Relaxed structures: R-3m B6P(10-11) on F-43m AlSb(110)

2 cells of B6P(10-11) on 2 of AlSb(110), with [1-210] along [001]; the film is strained by +3.2% and +1.4% in the plane and −0.8% along its normal. The learned potential PET-MAD placed the film on the substrate, for up to three pairs of terminations. DFT then relaxed up to 6 Å on each side of the interface, with the rest of the substrate held and the rest of the film rigid, and the same atoms of each slab alone.

The interface (22 Al, 96 B, 16 P and 22 Sb atoms), relaxed in r2SCAN+rVV10:
156
Lattice="0 6.1652 0 -8.7189 0 0 0 0 56" pbc="T T F"
Sb -6.543 1.735 7.038
Sb -2.184 1.735 7.038
Al -4.366 0.486 7.848
Al -0.007 0.486 7.848
Al -6.537 3.056 9.366
Al -2.177 3.056 9.366
Sb -8.717 4.606 9.504
Sb -4.357 4.606 9.504
Sb -6.538 1.57 11.618
Sb -2.178 1.57 11.618
Al -4.36 0.02 11.664
Al -0.001 0.02 11.664
Al -6.539 3.083 13.821
Al -2.18 3.083 13.821
Sb -4.359 4.624 13.821
Sb 0 4.624 13.821
Al -4.359 0 16.001
Al 0 0 16.001
Sb -6.539 1.541 16.001
Sb -2.18 1.541 16.001
Al -6.539 3.083 18.18
Al -2.18 3.083 18.18
Sb -4.359 4.624 18.18
Sb 0 4.624 18.18
Al -4.359 0 20.36
Al 0 0 20.36
Sb -6.539 1.541 20.36
Sb -2.18 1.541 20.36
Al -6.539 3.083 22.54
Al -2.18 3.083 22.54
Sb -4.359 4.624 22.54
Sb 0 4.624 22.54
Al -4.355 0.002 24.717
Al -0.024 0.012 24.691
Sb -6.542 1.532 24.698
Sb -2.195 1.544 24.727
Al -6.504 3.18 26.795
Sb -0.046 4.566 26.802
Al -2.227 3.048 26.934
Sb -4.315 4.662 26.911
Sb -6.492 1.372 28.71
Al -0.152 0.025 28.858
Sb -2.294 1.583 29.167
Al -4.364 5.957 29.267
P -0.053 5.292 31.043
P -6.511 2.189 31.089
B -4.92 5.318 31.226
B -1.613 2.162 31.296
B -8.455 2.187 31.688
B -6.803 5.295 31.69
B -0.792 3.625 31.918
B -5.754 3.878 31.915
B -5.772 0.555 31.99
B -0.772 0.742 31.994
B -4.018 0.111 32.59
B -2.522 3.162 32.614
B -4.015 4.296 32.555
B -2.518 1.235 32.653
B -8.26 1.205 33.142
B -8.265 3.197 33.106
B -6.983 0.051 33.186
B -6.979 4.341 33.151
B -5.404 0.544 33.725
B -1.123 0.774 33.739
B -1.128 3.636 33.702
B -5.4 3.841 33.688
B -4.415 5.274 34.079
B -2.009 2.206 34.319
B -0.247 2.213 34.356
B -6.182 5.27 34.473
P -5.526 2.199 34.739
P -1.218 5.281 34.75
P -3.257 5.279 35.635
P -7.639 2.205 35.721
B -2.523 2.2 36.022
B -6.882 5.282 36.022
B -4.321 2.2 36.225
B -8.68 5.282 36.225
B -7.729 0.543 36.69
B -3.358 0.777 36.687
B -3.369 3.626 36.69
B -7.717 3.859 36.687
B -6.216 0.079 37.504
B -1.855 1.235 37.507
B -1.857 3.162 37.504
B -6.214 4.317 37.507
B -0.507 0.08 37.62
B -4.861 1.232 37.619
B -4.867 3.162 37.62
B -0.501 4.314 37.619
B -7.72 0.538 38.437
B -3.349 0.772 38.437
B -3.36 3.62 38.437
B -7.709 3.855 38.437
B -2.402 2.199 38.903
B -6.761 5.282 38.903
B -4.202 2.197 39.1
B -8.562 5.28 39.1
P -7.807 2.197 39.45
P -3.448 5.28 39.45
P -1.169 2.197 40.372
P -5.528 5.28 40.372
B -4.778 2.2 40.722
B -0.419 5.282 40.722
B -6.577 2.2 40.925
B -2.217 5.282 40.925
B -1.266 0.543 41.389
B -5.614 0.777 41.387
B -5.625 3.626 41.389
B -1.254 3.859 41.387
B -8.472 0.079 42.204
B -4.111 1.235 42.207
B -4.113 3.162 42.204
B -8.47 4.317 42.207
B -2.763 0.08 42.32
B -7.116 1.232 42.319
B -7.122 3.162 42.32
B -2.757 4.314 42.319
B -1.257 0.538 43.137
B -5.605 0.772 43.137
B -5.616 3.62 43.137
B -1.245 3.855 43.137
B -4.658 2.199 43.603
B -0.298 5.282 43.603
B -6.458 2.197 43.8
B -2.099 5.28 43.8
P -1.344 2.197 44.15
P -5.703 5.28 44.15
P -3.419 2.199 45.06
P -7.779 5.282 45.06
B -7.042 2.198 45.443
B -2.683 5.281 45.443
B -0.111 2.198 45.622
B -4.47 5.281 45.622
B -3.523 0.553 46.077
B -7.883 0.763 46.078
B -7.883 3.635 46.077
B -3.523 3.845 46.078
B -2.014 0.083 46.92
B -6.373 1.233 46.92
B -6.374 3.166 46.92
B -2.014 4.315 46.92
B -5.036 0.133 46.986
B -0.676 1.18 46.988
B -0.677 3.216 46.986
B -5.036 4.262 46.988
B -3.512 0.623 47.853
B -7.871 0.691 47.855
B -7.871 3.706 47.853
B -3.512 3.774 47.855
B -8.7 2.199 48.243
B -7.053 2.2 48.214
B -4.34 5.282 48.243
B -2.693 5.282 48.214
P -3.532 2.195 49.008
P -7.892 5.278 49.008

The strained slab of R-3m B6P(10-11) alone (96 B and 16 P atoms), relaxed in r2SCAN+rVV10:
112
Lattice="0 6.1652 0 -8.7189 0 0 0 0 32" pbc="T T F"
P -6.45 2.199 6.883
P -0.088 5.282 6.88
B -1.476 2.2 7.577
B -5.061 5.282 7.551
B -8.39 2.199 7.66
B -6.86 5.282 7.676
B -5.811 0.618 7.944
B -0.75 0.695 7.934
B -0.75 3.704 7.934
B -5.812 3.78 7.944
B -4.025 0.136 8.604
B -4.026 4.261 8.605
B -2.519 1.23 8.675
B -2.518 3.169 8.675
B -8.257 1.2 9.125
B -8.256 3.198 9.124
B -6.994 0.049 9.18
B -6.994 4.349 9.18
B -5.417 0.56 9.721
B -1.119 0.758 9.731
B -1.119 3.64 9.73
B -5.418 3.838 9.722
B -4.428 5.282 10.102
B -2.006 2.2 10.338
B -0.256 2.2 10.348
B -6.184 5.282 10.471
P -5.533 2.198 10.754
P -1.219 5.281 10.762
P -3.26 5.282 11.646
P -7.646 2.2 11.717
B -2.527 2.199 12.03
B -6.886 5.282 12.03
B -4.325 2.199 12.233
B -8.685 5.282 12.233
B -7.733 0.543 12.698
B -3.362 0.776 12.696
B -3.374 3.626 12.698
B -7.722 3.859 12.696
B -6.221 0.079 13.512
B -1.859 1.234 13.516
B -1.861 3.161 13.512
B -6.219 4.317 13.516
B -0.512 0.079 13.628
B -4.865 1.231 13.627
B -4.871 3.162 13.628
B -0.506 4.314 13.627
B -7.724 0.537 14.446
B -3.353 0.772 14.445
B -3.365 3.62 14.446
B -7.713 3.854 14.445
B -2.406 2.199 14.911
B -6.766 5.281 14.911
B -4.206 2.197 15.109
B -8.566 5.279 15.109
P -7.811 2.197 15.459
P -3.452 5.279 15.459
P -1.173 2.197 16.381
P -5.532 5.279 16.381
B -4.783 2.199 16.73
B -0.423 5.282 16.73
B -6.581 2.199 16.933
B -2.222 5.282 16.933
B -1.27 0.543 17.398
B -5.618 0.776 17.396
B -5.63 3.626 17.398
B -1.258 3.859 17.396
B -8.476 0.079 18.212
B -4.115 1.234 18.216
B -4.117 3.161 18.212
B -8.475 4.317 18.216
B -2.767 0.079 18.328
B -7.121 1.231 18.327
B -7.127 3.162 18.328
B -2.761 4.314 18.327
B -1.261 0.537 19.146
B -5.609 0.772 19.145
B -5.62 3.62 19.146
B -1.25 3.854 19.145
B -4.662 2.199 19.611
B -0.302 5.281 19.611
B -6.462 2.197 19.808
B -2.103 5.279 19.808
P -1.348 2.197 20.159
P -5.708 5.279 20.159
P -3.424 2.199 21.068
P -7.783 5.281 21.068
B -7.047 2.198 21.452
B -2.687 5.28 21.452
B -0.115 2.198 21.631
B -4.475 5.28 21.631
B -3.528 0.552 22.086
B -7.887 0.762 22.087
B -7.887 3.635 22.086
B -3.527 3.845 22.087
B -2.019 0.083 22.928
B -6.378 1.232 22.929
B -6.378 3.166 22.928
B -2.018 4.315 22.929
B -5.041 0.133 22.994
B -0.681 1.179 22.996
B -0.681 3.215 22.994
B -5.04 4.262 22.996
B -3.516 0.623 23.862
B -7.876 0.691 23.864
B -7.876 3.705 23.862
B -3.516 3.773 23.864
B -7.057 2.199 24.223
B -2.698 5.282 24.223
B -8.704 2.199 24.252
B -4.345 5.281 24.252
P -3.536 2.195 25.016
P -7.896 5.277 25.016
